Relaxed structures from a DFT study of one HCl molecule in amorphous SiOCN with 11% H (modelled as Si40O40N18C10H14)

They can include metastable forms, forms that only their symmetry keeps from distorting, and reference structures, such as a clean host or a free molecule. Many lattices were held, and may come from another functional. Learned potentials proposed many of the starting structures, and made any amorphous part.

A cell of the film with one added HCl (10 C, 1 Cl, 15 H, 18 N, 40 O and 40 Si atoms), relaxed in r2SCAN+rVV10:
124
Lattice="11.2097 -0.1051 0.1623 -0.1026 11.5566 -0.0833 0.1609 -0.0828 11.475" pbc="T T T"
H 6.296 1.808 0.183
Si 4.438 4.284 0.152
Si 5.133 7.01 0.191
C 6.165 0.729 0.355
H 2.241 6.047 0.443
O 10.284 9.006 0.444
O 11.199 1.108 0.531
Si 3.493 9.271 0.489
Si 0.533 9.828 0.451
Cl 0.945 5.965 0.601
Si 8.194 7.171 0.618
C 6.669 6.116 0.746
N 1.876 8.795 0.672
Si 7.917 0.289 0.957
Si 4.371 0.553 0.951
H 0.318 3.679 1.092
O 4.474 8.135 1.135
O 8.801 1.635 1.322
O 3.951 10.588 1.335
H 1.724 8.29 1.546
Si 10.385 1.633 1.807
N 0.021 3.191 1.934
N 4.84 4.206 1.897
O 0.461 10.389 2.006
O 8.844 7.147 2.071
O 4.071 1.656 2.169
O 7.762 10.894 2.206
Si 6.14 5.308 2.3
N 7.61 4.597 2.852
Si 4.484 2.981 3.111
Si 8.74 5.905 3.098
N 10.464 0.693 3.228
O 10.14 5.191 3.24
Si 11.175 3.99 3.505
O 5.782 6.432 3.456
Si 10.849 10.663 3.505
O 6.857 8.868 3.575
Si 7.879 10.126 3.626
O 5.934 2.762 3.854
H 0.734 7.889 3.868
N 9.523 9.582 3.893
O 8.383 2.029 3.961
Si 7.437 3.341 4.019
O 1.14 5.01 3.968
Si 6.667 7.469 4.377
Si 9.842 1.592 4.517
H 2.357 2.956 4.522
C 8.41 6.829 4.596
O 10.743 2.933 4.675
C 3.394 3.254 4.732
O 0.547 10.878 4.748
C 0.263 7.674 4.838
Si 9.665 8.181 4.949
O 7.4 11 4.939
H 3.798 2.393 5.299
Si 0.598 5.884 5.285
N 7.887 4.019 5.519
H 0.767 8.336 5.558
O 5.863 7.77 5.748
Si 8.699 5.52 5.801
N 9.781 0.586 5.895
O 4.105 5.92 6.008
Si 3.176 4.583 6.183
N 10.36 5.226 6.216
Si 8.188 0.159 6.32
O 1.74 5.396 6.338
Si 11.275 -0.146 6.395
O 9.161 8.624 6.452
O 7.396 1.547 6.663
O 0.812 1.259 6.846
Si 4.83 7.134 6.82
Si 7.778 3.108 6.964
O 7.932 6.094 7.078
O 0.045 10.398 7.337
O 8.231 10.773 7.549
O 3.346 3.788 7.639
O 4.091 8.378 7.56
H 3.218 11.27 7.589
Si 10.509 4.453 7.745
N 9.2 3.351 7.921
N 6.57 3.843 7.942
H 1.564 7.579 7.875
Si 8.61 9.208 7.853
O 0.566 3.62 7.993
O 5.491 6.311 8.029
Si 6.877 5.521 8.143
Si 0.619 2.02 8.289
O 7.168 8.687 8.456
N 3.146 10.819 8.493
C 1.627 8.272 8.72
O 10.553 5.68 8.844
Si 3.27 9.138 8.767
Si 0.282 9.532 8.756
O 4.802 2.044 8.987
Si 3.348 2.841 8.997
N 2.084 1.667 9.07
C 9.787 8.663 9.209
Si 6.177 2.837 9.27
O 7.529 1.894 9.444
N 10.429 1.51 9.478
Si 9.032 2.584 9.483
C 7.745 6.148 9.581
Si 9.532 6.693 9.581
H 1.471 7.673 9.632
Si 2.492 0.167 9.848
Si 7.029 7.821 9.815
O 5.502 7.646 10.238
C 0.762 10.73 10.216
O 3.753 9.344 10.344
N 6.016 3.864 10.645
Si 10.681 0.308 10.714
C 3.15 3.501 10.749
H 2.4 4.295 10.736
H 6.292 0.223 10.812
N 8.824 3.745 10.775
Si 7.433 4.845 10.874
Si 9.264 9.385 10.867
H 9.679 4.214 11.076
N 9.061 11.081 11.087
O 3.449 0.587 11.152
H 2.678 2.652 11.242
O 9.646 6.479 11.223
N 7.847 8.5 11.243
O 4.159 5.791 11.471

A cell of the film with one added HCl (10 C, 1 Cl, 15 H, 18 N, 40 O and 40 Si atoms), relaxed in r2SCAN+rVV10:
124
Lattice="11.2097 -0.1051 0.1623 -0.1026 11.5566 -0.0833 0.1609 -0.0828 11.475" pbc="T T T"
C 6.103 0.433 0.139
Si 4.466 4.378 0.151
Si 5.174 7.096 0.183
O 10.292 9.079 0.437
Si 0.547 9.87 0.441
Si 3.432 9.268 0.517
O 11.034 1.222 0.572
Si 8.255 7.24 0.601
N 1.816 8.728 0.627
C 6.719 6.202 0.746
Si 7.816 0.194 0.831
Si 4.408 0.52 0.915
O 4.49 8.2 1.144
O 8.51 1.634 1.214
H 1.327 1.693 1.362
H 10.021 3.971 1.391
H 1.62 8.117 1.421
O 3.78 10.626 1.357
Si 10.043 1.721 1.763
N 4.879 4.291 1.894
N 10.522 3.334 2.005
O 0.499 10.499 1.967
O 4.483 1.653 2.119
O 8.901 7.247 2.058
O 7.733 10.872 2.128
Si 6.174 5.395 2.299
Cl 1.823 2.085 2.503
N 7.671 4.708 2.843
N 10.314 0.745 3.144
Si 4.581 3.031 3.084
Si 8.759 6.038 3.117
Si 11.078 4.04 3.438
O 10.188 5.402 3.379
Si 10.834 10.761 3.442
O 5.806 6.5 3.472
O 6.851 8.941 3.574
Si 7.888 10.186 3.587
H 0.749 7.966 3.788
O 5.987 2.919 3.903
O 1.153 4.97 3.85
N 9.539 9.652 3.851
O 8.382 2.131 3.953
Si 7.486 3.469 4.023
Si 6.671 7.554 4.392
Si 9.833 1.656 4.487
H 2.461 2.978 4.65
O 10.787 2.96 4.636
C 8.41 6.94 4.612
O 0.541 11.017 4.679
C 3.502 3.305 4.758
C 0.296 7.716 4.759
Si 9.702 8.262 4.921
O 7.43 11.093 4.889
Si 0.625 5.899 5.161
H 3.974 2.495 5.344
N 7.934 4.122 5.524
H 0.83 8.343 5.492
Si 8.747 5.619 5.799
O 5.88 7.872 5.764
N 9.794 0.671 5.879
O 4.142 6.017 6.038
Si 0.086 0.056 6.197
Si 3.236 4.66 6.16
N 10.408 5.297 6.185
O 1.779 5.433 6.211
Si 8.201 0.237 6.291
O 9.235 8.721 6.43
O 7.416 1.63 6.644
O 0.842 1.343 6.823
Si 4.868 7.226 6.847
Si 7.81 3.189 6.952
O 8.001 6.181 7.096
O 0.082 10.491 7.303
O 8.238 10.84 7.513
O 3.361 3.895 7.638
O 4.142 8.469 7.597
H 3.342 11.369 7.631
Si 10.55 4.529 7.712
H 1.593 7.707 7.817
Si 8.647 9.282 7.826
N 9.236 3.429 7.903
N 6.604 3.927 7.935
O 0.601 3.697 7.971
O 5.551 6.404 8.043
Si 6.931 5.6 8.144
Si 0.648 2.098 8.268
O 7.217 8.748 8.438
N 3.194 10.907 8.52
C 1.654 8.371 8.687
Si 0.313 9.629 8.727
O 10.59 5.747 8.824
Si 3.296 9.221 8.786
O 4.809 2.157 8.997
Si 3.355 2.961 9.001
N 2.108 1.759 9.068
C 9.833 8.73 9.175
Si 6.203 2.925 9.267
O 7.557 1.973 9.432
N 10.455 1.577 9.453
Si 9.061 2.659 9.461
C 7.788 6.218 9.59
Si 9.577 6.767 9.563
H 1.49 7.747 9.578
Si 7.067 7.891 9.803
Si 2.517 0.263 9.851
O 5.544 7.773 10.246
C 0.786 10.825 10.225
O 3.723 9.403 10.38
H 6.066 11.265 10.639
Si 10.679 0.38 10.696
N 6.059 3.914 10.664
C 3.147 3.638 10.752
N 8.881 3.836 10.752
H 2.436 4.472 10.787
Si 9.305 9.433 10.821
H 9.726 4.401 10.861
Si 7.461 4.913 10.88
N 9.069 11.116 11.01
O 3.43 0.699 11.18
H 6.394 1.357 11.2
H 2.662 2.792 11.232
O 9.728 6.553 11.209
N 7.898 8.56 11.22
O 4.237 5.872 11.428

A cell of the film with one added HCl (10 C, 1 Cl, 15 H, 18 N, 40 O and 40 Si atoms), relaxed in r2SCAN+rVV10:
124
Lattice="11.5978 0.2171 0.1081 0.2184 11.4868 0.0479 0.108 0.0469 11.7764" pbc="T T T"
O 9.174 3.056 0.123
Si 2.88 4.257 0.169
Si 7.202 6.721 0.237
Si 4.706 10.054 0.153
N 6.412 10.628 0.163
O 1.507 5.125 0.375
Si 4.389 6.952 0.363
O 4.778 1.908 0.672
N 8.31 5.527 0.768
O 11.504 2.354 0.932
Si 6.088 2.778 1.061
O 5.853 6.936 1.146
O 3.051 7.161 1.197
O 7.147 1.559 1.368
Si 0.53 5.575 1.617
O 4.067 9.743 1.617
Si 7.117 11.436 1.593
O 3.199 3.729 1.671
O 11.715 7.374 1.768
N 10.841 4.68 2.015
O 8.614 10.89 2.066
Si 9.17 5.105 2.182
O 5.797 3.831 2.289
Si 11.368 3.07 2.43
O 8.387 3.796 2.78
Si 2.779 6.876 2.762
O 10.834 9.464 2.855
O 6.125 11.242 2.874
Si 0.367 8.1 3.003
O 1.232 2.794 3.052
Si 2.421 3.923 3.076
C 1.602 5.517 3.09
O 8.164 8.602 3.057
Si 9.252 9.833 3.121
O 9.241 6.318 3.248
N 2.104 8.435 3.212
Si 3.519 9.519 3.165
O 4.624 1.951 3.324
O 4.252 6.437 3.269
H 2.48 0.385 3.406
H 5.865 9.219 3.541
O 10.358 2.444 3.55
Si 5.077 3.451 3.712
Si 4.843 0.464 3.864
C 3.378 11.168 3.95
Si 8.229 7.288 4.035
Si 8.889 2.978 4.105
C 5.022 8.847 4.131
N 3.589 4.066 4.323
N 6.839 6.359 4.435
Si 5.238 7.062 4.404
H 7.997 0.652 4.47
O 11.641 7.439 4.504
Si 0.778 5.766 4.693
O 9.368 10.329 4.687
C 8.13 1.572 5.035
N 6.148 3.583 5.04
H 3.055 11.057 4.992
H 5.077 9.368 5.098
O 5.524 0.737 5.327
N 8.75 4.257 5.302
O 11.385 4.794 5.322
O 8.839 7.912 5.393
Si 7.17 4.947 5.513
Si 3.495 5.089 5.739
H 8.926 1.344 5.762
Si 6.485 2 5.791
O 1.979 5.706 5.815
N 4.528 6.479 5.856
Si 9.386 9.331 5.981
Si 10.075 4.615 6.278
H 11.799 8.707 6.412
O 9.768 6.054 6.889
O 6.489 8.12 6.922
O 3.988 4.179 7
C 10.879 8.84 6.982
O 8.318 9.923 7.085
Si 5.531 6.82 7.194
N 6.1 2.338 7.436
O 10.156 3.451 7.443
C 6.701 5.36 7.351
Si 5.47 3.957 7.692
Si 10.319 7.258 7.839
H 11.066 9.576 7.777
Si 7.538 8.806 7.987
O 4.728 7.299 8.551
N 11.465 6.371 8.8
C 8.745 7.628 8.774
Si 6.642 1.648 8.932
Si 9.496 3.202 8.938
Si 7.812 5.966 8.901
H 0.729 6.638 8.95
O 8.068 2.443 9.07
H 11.543 2.111 9.331
O 5.113 4.145 9.252
O 7.354 11.634 9.258
N 6.588 9.249 9.373
C 9.036 4.827 9.724
Si 5.598 7.916 9.817
H 9.769 10.612 9.753
O 5.34 1.711 9.901
N 10.694 2.3 9.858
H 2.737 3.105 9.946
Cl 1.678 8.917 10.102
Si 10.612 5.748 10.17
C 6.594 6.372 10.315
Si 7.377 10.448 10.385
Si 9.214 8.238 10.537
H 2.93 8.658 10.476
Si 5.599 4.86 10.607
C 9.241 10.086 10.552
N 3.002 2.885 10.908
Si 4.19 1.585 11.044
O 11.334 4.569 11.029
O 10.348 7.141 11.028
H 2.947 11.183 10.984
N 4.625 8.465 11.132
N 3.928 11.397 11.169
Si 10.838 3.038 11.407
Si 8.302 4.288 11.378
N 6.662 3.772 11.467
N 4.223 5.419 11.45
H 9.619 10.446 11.518
O 8.1 8.153 11.765

A cell of the film with one added HCl (10 C, 1 Cl, 15 H, 18 N, 40 O and 40 Si atoms), relaxed in r2SCAN+rVV10:
124
Lattice="11.5978 0.2171 0.1081 0.2184 11.4868 0.0479 0.108 0.0469 11.7764" pbc="T T T"
O 9.179 3.072 0.14
Si 2.878 4.279 0.181
Si 4.702 10.038 0.153
N 6.399 10.643 0.157
Si 7.192 6.728 0.252
O 1.5 5.135 0.389
Si 4.386 6.973 0.365
O 4.767 1.924 0.695
N 8.305 5.538 0.783
O 11.505 2.357 0.931
Si 6.084 2.79 1.081
O 5.846 6.919 1.168
O 3.053 7.178 1.211
O 7.14 1.567 1.378
Si 0.524 5.583 1.63
O 4.018 9.802 1.611
Si 7.103 11.444 1.593
O 3.204 3.754 1.684
O 11.706 7.381 1.779
N 10.835 4.686 2.015
O 8.598 10.89 2.061
Si 9.164 5.113 2.193
O 5.793 3.833 2.315
Si 11.364 3.076 2.43
O 8.382 3.804 2.793
Si 2.775 6.885 2.771
O 10.823 9.466 2.867
O 6.108 11.25 2.872
O 1.231 2.8 3.047
Si 0.357 8.104 3.017
Si 2.418 3.932 3.086
C 1.599 5.525 3.1
O 8.156 8.599 3.053
Si 9.236 9.836 3.12
N 2.094 8.442 3.222
Si 3.506 9.532 3.17
O 4.603 1.955 3.345
O 9.24 6.32 3.267
O 4.239 6.432 3.285
H 2.46 0.39 3.486
H 5.859 9.185 3.482
O 10.354 2.451 3.552
Si 5.065 3.453 3.734
Si 4.837 0.467 3.878
Si 8.22 7.293 4.042
C 3.375 11.164 3.99
Si 8.888 2.987 4.117
C 5.025 8.846 4.103
N 3.576 4.071 4.343
N 6.831 6.362 4.445
Si 5.23 7.064 4.411
H 8.011 0.661 4.501
O 11.633 7.437 4.515
Si 0.77 5.763 4.697
O 9.342 10.344 4.681
H 3.088 11.026 5.041
C 8.136 1.587 5.058
N 6.14 3.587 5.058
H 5.116 9.391 5.054
O 5.539 0.736 5.33
N 8.745 4.271 5.313
O 11.392 4.765 5.305
O 8.819 7.933 5.397
Si 7.161 4.953 5.525
H 8.933 1.37 5.788
Si 6.484 2.003 5.806
Si 3.486 5.098 5.755
O 1.956 5.701 5.845
N 4.519 6.49 5.867
Si 9.373 9.351 5.98
Si 10.079 4.634 6.27
H 11.788 8.74 6.402
O 9.858 6.107 6.831
O 6.488 8.123 6.927
O 3.979 4.199 7.023
C 10.87 8.876 6.976
O 8.307 9.935 7.09
Si 5.526 6.827 7.207
N 6.085 2.339 7.447
C 6.698 5.365 7.363
O 10.16 3.497 7.462
Si 5.464 3.96 7.706
Si 10.331 7.294 7.845
H 11.063 9.62 7.761
Si 7.536 8.811 7.988
Cl 2.917 11.499 8.205
H 0.64 5.768 8.279
O 4.728 7.306 8.562
C 8.753 7.63 8.777
Si 6.636 1.65 8.937
Si 9.487 3.215 8.949
Si 7.81 5.968 8.921
N 11.466 6.449 8.861
O 8.056 2.457 9.065
H 11.508 2.036 9.337
O 5.121 4.132 9.272
O 7.361 11.641 9.261
N 6.591 9.255 9.374
H 3.458 11.277 9.405
C 9.03 4.83 9.749
Si 5.59 7.928 9.831
H 9.768 10.615 9.764
O 5.339 1.685 9.923
N 10.676 2.295 9.863
H 2.677 3.072 9.979
Si 10.621 5.757 10.182
C 6.592 6.379 10.324
Si 7.376 10.453 10.387
Si 9.199 8.243 10.543
Si 5.596 4.87 10.619
C 9.236 10.09 10.562
N 2.993 2.895 10.933
O 11.356 4.562 11.007
O 10.326 7.143 11.027
Si 4.188 1.615 11.062
N 4.673 8.478 11.165
N 3.889 11.409 11.161
Si 10.836 3.039 11.405
Si 8.296 4.297 11.396
H 2.897 11.31 11.392
N 6.655 3.78 11.488
N 4.217 5.435 11.452
H 9.608 10.447 11.53
O 8.085 8.163 11.773

A cell of the film with one added HCl (10 C, 1 Cl, 15 H, 18 N, 40 O and 40 Si atoms), relaxed in r2SCAN+rVV10:
124
Lattice="11.5978 0.2171 0.1081 0.2184 11.4868 0.0479 0.108 0.0469 11.7764" pbc="T T T"
O 9.18 3.065 0.131
Si 2.886 4.262 0.179
Si 4.697 10.039 0.153
N 6.406 10.637 0.167
Si 7.195 6.722 0.251
O 1.508 5.12 0.393
Si 4.389 6.966 0.363
O 4.776 1.911 0.679
N 8.31 5.533 0.78
O 11.503 2.355 0.929
Si 6.087 2.779 1.067
O 5.849 6.908 1.166
O 3.055 7.163 1.211
O 7.148 1.563 1.375
Si 0.533 5.577 1.629
O 4.06 9.756 1.629
Si 7.112 11.439 1.593
O 3.221 3.751 1.686
O 11.716 7.376 1.781
N 10.842 4.683 2.017
O 8.613 10.892 2.061
Si 9.171 5.111 2.19
O 5.805 3.829 2.302
Si 11.37 3.072 2.427
O 8.39 3.802 2.791
Si 2.781 6.88 2.771
O 10.831 9.46 2.872
O 6.128 11.247 2.883
O 1.238 2.795 3.042
Si 0.366 8.099 3.019
Si 2.425 3.924 3.08
C 1.607 5.518 3.102
O 8.162 8.602 3.052
Si 9.245 9.837 3.12
N 2.102 8.436 3.227
Si 3.517 9.525 3.174
O 4.619 1.954 3.337
O 9.246 6.321 3.262
O 4.246 6.434 3.293
H 2.481 0.39 3.427
O 10.362 2.447 3.551
H 5.863 9.225 3.557
Si 5.079 3.453 3.72
Si 4.844 0.466 3.872
Si 8.229 7.296 4.038
C 3.379 11.171 3.967
Si 8.897 2.984 4.112
C 5.02 8.851 4.144
N 3.587 4.064 4.337
N 6.84 6.364 4.442
Si 5.241 7.067 4.414
H 8.008 0.662 4.484
O 11.642 7.43 4.518
Si 0.776 5.754 4.695
O 9.348 10.345 4.682
C 8.137 1.584 5.047
H 3.061 11.065 5.012
N 6.146 3.591 5.054
H 5.069 9.371 5.111
O 5.531 0.742 5.334
N 8.754 4.268 5.309
O 11.403 4.757 5.308
O 8.826 7.933 5.395
Si 7.174 4.953 5.516
Si 3.497 5.101 5.734
H 8.931 1.358 5.777
Si 6.489 2.004 5.799
O 1.968 5.691 5.844
N 4.534 6.476 5.872
Si 9.376 9.351 5.979
Si 10.087 4.63 6.269
H 11.791 8.741 6.4
O 9.87 6.107 6.825
O 6.496 8.123 6.926
O 3.985 4.17 7.007
C 10.874 8.876 6.976
O 8.312 9.936 7.091
Si 5.539 6.828 7.209
N 6.097 2.341 7.443
H 2.958 2.809 7.358
C 6.713 5.368 7.356
O 10.16 3.497 7.462
Cl 2.164 1.798 7.648
Si 5.499 3.965 7.703
Si 10.337 7.291 7.843
H 11.062 9.621 7.761
Si 7.543 8.812 7.992
H 0.637 5.751 8.275
O 4.733 7.306 8.558
C 8.76 7.629 8.775
Si 6.64 1.651 8.944
Si 9.493 3.214 8.949
Si 7.818 5.971 8.925
N 11.473 6.447 8.86
O 8.065 2.45 9.065
H 11.553 2.165 9.32
O 5.112 4.155 9.253
O 7.353 11.639 9.266
N 6.596 9.25 9.375
C 9.035 4.831 9.747
Si 5.591 7.927 9.833
H 9.762 10.617 9.762
O 5.341 1.722 9.914
N 10.694 2.302 9.853
H 2.612 3.025 10.006
Si 10.625 5.757 10.183
C 6.596 6.376 10.321
Si 7.37 10.452 10.395
Si 9.202 8.244 10.544
Si 5.597 4.867 10.615
C 9.234 10.091 10.561
N 2.99 2.878 10.943
O 11.36 4.564 11.01
O 10.333 7.146 11.024
H 2.946 11.192 10.986
Si 4.183 1.585 11.051
N 4.672 8.469 11.164
N 3.927 11.394 11.17
Si 10.84 3.039 11.402
Si 8.3 4.294 11.391
N 6.66 3.777 11.476
N 4.22 5.427 11.45
H 9.609 10.45 11.527
O 8.09 8.157 11.772

A cell of the film with one added HCl (10 C, 1 Cl, 15 H, 18 N, 40 O and 40 Si atoms), relaxed in r2SCAN+rVV10:
124
Lattice="11.5978 0.2171 0.1081 0.2184 11.4868 0.0479 0.108 0.0469 11.7764" pbc="T T T"
O 9.175 3.053 0.12
Si 2.882 4.26 0.172
Si 7.197 6.714 0.244
Si 4.699 10.038 0.152
N 6.408 10.633 0.168
O 1.507 5.125 0.381
Si 4.389 6.961 0.365
O 4.777 1.9 0.677
N 8.315 5.525 0.766
O 11.505 2.357 0.933
Si 6.085 2.776 1.064
O 5.852 6.901 1.16
O 3.051 7.161 1.205
O 7.147 1.561 1.374
Si 0.531 5.576 1.623
O 4.064 9.753 1.626
Si 7.112 11.437 1.596
O 3.2 3.731 1.675
O 11.715 7.375 1.771
N 10.84 4.681 2.018
O 8.612 10.892 2.066
Si 9.169 5.105 2.183
O 5.795 3.829 2.293
Si 11.369 3.072 2.433
O 8.386 3.796 2.781
Si 2.776 6.881 2.767
O 10.829 9.462 2.858
O 6.125 11.245 2.883
Si 0.365 8.102 3.009
O 1.232 2.796 3.056
Si 2.421 3.925 3.08
C 1.602 5.519 3.096
O 8.157 8.603 3.055
Si 9.245 9.833 3.12
O 9.235 6.319 3.248
N 2.099 8.438 3.216
Si 3.515 9.525 3.172
O 4.619 1.95 3.33
O 4.245 6.439 3.283
H 2.473 0.39 3.432
O 10.358 2.445 3.552
H 5.86 9.236 3.571
Si 5.075 3.45 3.716
Si 4.84 0.463 3.871
Si 8.222 7.29 4.033
C 3.375 11.169 3.965
Si 8.889 2.977 4.106
C 5.013 8.853 4.147
N 3.588 4.067 4.327
N 6.833 6.361 4.44
Si 5.234 7.068 4.411
H 7.997 0.653 4.474
O 11.637 7.439 4.508
Si 0.778 5.769 4.698
O 9.36 10.332 4.685
C 8.131 1.574 5.038
N 6.146 3.583 5.044
H 3.063 11.044 5.01
H 5.045 9.365 5.119
O 5.526 0.739 5.333
N 8.749 4.258 5.302
O 11.386 4.796 5.328
O 8.829 7.915 5.392
Si 7.169 4.946 5.512
Si 3.495 5.09 5.742
H 8.927 1.346 5.764
Si 6.486 2 5.795
O 1.979 5.71 5.822
N 4.528 6.483 5.868
Si 9.377 9.333 5.979
Si 10.073 4.619 6.279
H 11.79 8.715 6.408
O 9.76 6.059 6.886
O 6.49 8.121 6.932
O 3.988 4.18 7.003
C 10.869 8.843 6.976
O 8.312 9.927 7.086
Si 5.546 6.813 7.194
N 6.103 2.339 7.44
O 10.155 3.456 7.445
C 6.704 5.357 7.357
Si 5.469 3.954 7.696
Si 10.314 7.263 7.834
Cl 2.65 9.492 7.776
H 11.057 9.579 7.77
Si 7.54 8.811 7.993
H 3.472 8.526 8.093
O 4.722 7.321 8.551
N 11.457 6.37 8.796
C 8.746 7.629 8.778
Si 6.644 1.649 8.936
Si 9.498 3.205 8.94
Si 7.814 5.967 8.906
H 0.764 6.576 8.89
O 8.07 2.445 9.074
H 11.554 2.139 9.328
O 5.108 4.149 9.254
O 7.356 11.637 9.265
N 6.591 9.254 9.375
C 9.037 4.83 9.727
Si 5.608 7.926 9.843
H 9.764 10.614 9.763
O 5.343 1.72 9.905
N 10.701 2.306 9.857
H 2.754 3.11 9.947
Si 10.611 5.753 10.174
C 6.593 6.37 10.312
Si 7.372 10.453 10.395
Si 9.208 8.24 10.542
Si 5.595 4.861 10.61
C 9.236 10.088 10.562
N 3.005 2.886 10.911
H 2.975 11.166 10.898
Si 4.191 1.581 11.047
O 11.336 4.575 11.031
O 10.355 7.151 11.028
N 4.671 8.464 11.161
N 3.933 11.391 11.161
Si 10.84 3.042 11.408
Si 8.3 4.286 11.38
N 4.218 5.424 11.448
N 6.659 3.773 11.47
H 9.611 10.446 11.529
O 8.094 8.147 11.768

A cell of the film with one added HCl (10 C, 1 Cl, 15 H, 18 N, 40 O and 40 Si atoms), relaxed in r2SCAN+rVV10:
124
Lattice="11.5978 0.2171 0.1081 0.2184 11.4868 0.0479 0.108 0.0469 11.7764" pbc="T T T"
O 9.174 3.07 0.115
Si 2.885 4.231 0.179
Si 7.185 6.723 0.247
Si 4.702 10.022 0.152
N 6.402 10.639 0.163
O 1.51 5.086 0.404
Si 4.383 6.942 0.36
O 4.809 1.896 0.679
N 8.31 5.538 0.774
O 11.512 2.386 0.928
Si 6.112 2.775 1.058
O 5.841 6.893 1.165
O 3.043 7.145 1.197
O 7.174 1.559 1.363
Si 0.541 5.573 1.632
O 4.062 9.755 1.626
Si 7.124 11.438 1.584
O 3.242 3.741 1.687
O 11.731 7.376 1.775
N 10.845 4.69 2.033
O 8.626 10.886 2.039
Si 9.175 5.115 2.187
O 5.829 3.829 2.285
Si 11.383 3.084 2.436
O 8.403 3.801 2.786
Si 2.784 6.881 2.765
O 10.838 9.46 2.865
O 6.151 11.242 2.881
O 1.251 2.802 3.047
Si 0.376 8.101 3.014
O 8.164 8.605 3.04
Si 2.443 3.931 3.076
C 1.614 5.519 3.1
Si 9.252 9.836 3.105
N 2.112 8.441 3.217
Si 3.528 9.526 3.174
O 4.655 1.948 3.327
O 9.249 6.331 3.252
O 4.255 6.449 3.276
H 2.501 0.398 3.439
H 5.873 9.215 3.523
O 10.38 2.451 3.556
Si 5.104 3.45 3.706
Si 4.871 0.464 3.872
Si 8.229 7.3 4.027
C 3.401 11.173 3.97
Si 8.913 2.99 4.111
C 5.037 8.854 4.13
N 3.617 4.068 4.311
N 6.845 6.364 4.428
Si 5.246 7.071 4.405
H 8.03 0.67 4.46
O 11.656 7.443 4.517
Si 0.799 5.77 4.702
O 9.341 10.35 4.665
C 8.165 1.581 5.038
N 6.184 3.582 5.031
H 3.089 11.057 5.015
H 5.11 9.381 5.091
O 5.556 0.741 5.335
N 8.771 4.277 5.301
O 11.403 4.806 5.342
O 8.822 7.937 5.387
Si 7.189 4.957 5.502
Si 3.525 5.085 5.722
H 8.962 1.343 5.76
Si 6.523 2.002 5.79
O 2.011 5.703 5.805
N 4.537 6.486 5.856
Si 9.346 9.368 5.968
Si 10.086 4.645 6.285
H 11.75 8.743 6.398
O 4.08 4.137 6.926
O 9.775 6.088 6.886
O 6.464 8.143 6.91
C 10.835 8.893 6.972
O 8.272 9.954 7.069
Si 5.531 6.829 7.195
C 6.723 5.379 7.346
N 6.159 2.346 7.441
O 10.16 3.487 7.455
Si 5.532 3.958 7.666
Si 10.26 7.321 7.831
H 11.023 9.638 7.758
Si 7.495 8.841 7.981
O 4.729 7.295 8.553
N 11.388 6.506 8.841
C 8.699 7.667 8.77
Si 6.667 1.658 8.947
Si 9.509 3.237 8.95
Cl 2.146 4.922 8.901
Si 7.801 5.992 8.902
H 3.404 4.623 9.038
H 0.634 6.794 8.997
O 8.098 2.446 9.108
O 5.095 4.172 9.226
H 11.599 2.266 9.326
O 7.356 11.639 9.252
N 6.55 9.273 9.37
C 9.026 4.861 9.724
Si 5.579 7.924 9.83
H 9.738 10.631 9.756
O 5.353 1.729 9.906
N 10.737 2.366 9.858
H 2.518 2.933 10.091
Si 10.57 5.811 10.196
C 6.588 6.375 10.316
Si 7.35 10.46 10.388
Si 9.166 8.27 10.543
Si 5.606 4.862 10.611
C 9.212 10.109 10.559
N 2.988 2.811 10.985
H 2.945 11.202 11.041
Si 4.21 1.56 11.062
O 11.294 4.644 11.066
O 10.302 7.192 11.066
N 4.662 8.452 11.167
N 3.941 11.376 11.159
Si 10.843 3.091 11.417
Si 8.303 4.306 11.377
N 6.669 3.77 11.454
N 4.226 5.397 11.452
H 9.584 10.471 11.525
O 8.049 8.174 11.766
